Relaxed structures: CuIn5S4Se4

In CuIn5S4Se4, every Cu atom was replaced by Li or Au. Each began in the structure of CuIn5S4Se4, and the atoms and the lattice relaxed within its symmetry.

CuIn5S4Se4 (P-42m), relaxed in PBEsol (GPAW):
{"group": "P-42m", "cell": {"a": 5.64, "c": 11.175}, "sites": [["Cu", "1a", 0, 0, 0], ["In", "1b", 0.5, 0.5, 0.5], ["In", "4m", 0, 0.5, 0.2264], ["S", "4n", 0.2523, 0.2523, 0.9005], ["Se", "4n", 0.2205, 0.2205, 0.38]]}

CuIn5S4Se4 (P-42m), relaxed in OFR2 (VASP):
{"group": "P-42m", "cell": {"a": 5.658, "c": 11.214}, "sites": [["Cu", "1a", 0, 0, 0], ["In", "1b", 0.5, 0.5, 0.5], ["In", "4m", 0, 0.5, 0.226], ["S", "4n", 0.2515, 0.2515, 0.9], ["Se", "4n", 0.223, 0.223, 0.3788]]}

LiIn5S4Se4 (P-42m), relaxed in OFR2 (VASP):
{"group": "P-42m", "cell": {"a": 5.648, "c": 11.435}, "sites": [["In", "1b", 0.5, 0.5, 0.5], ["In", "4m", 0, 0.5, 0.231], ["Li", "1a", 0, 0, 0], ["S", "4n", 0.2599, 0.2599, 0.891], ["Se", "4n", 0.2224, 0.2224, 0.3812]]}

AuIn5S4Se4 (P-42m), unstable to distortion according to a learned potential, relaxed in PBEsol (GPAW):
{"group": "P-42m", "cell": {"a": 5.639, "c": 11.375}, "sites": [["Au", "1a", 0, 0, 0], ["In", "1b", 0.5, 0.5, 0.5], ["In", "4m", 0, 0.5, 0.2327], ["S", "4n", 0.2729, 0.2729, 0.8911], ["Se", "4n", 0.2181, 0.2181, 0.3837]]}

AuIn5S4Se4 (P-42m), unstable to distortion according to a learned potential, relaxed in r2SCAN (VASP):
{"group": "P-42m", "cell": {"a": 5.711, "c": 11.578}, "sites": [["Au", "1a", 0, 0, 0], ["In", "1b", 0.5, 0.5, 0.5], ["In", "4m", 0, 0.5, 0.2335], ["S", "4n", 0.2664, 0.2664, 0.8862], ["Se", "4n", 0.225, 0.225, 0.3812]]}
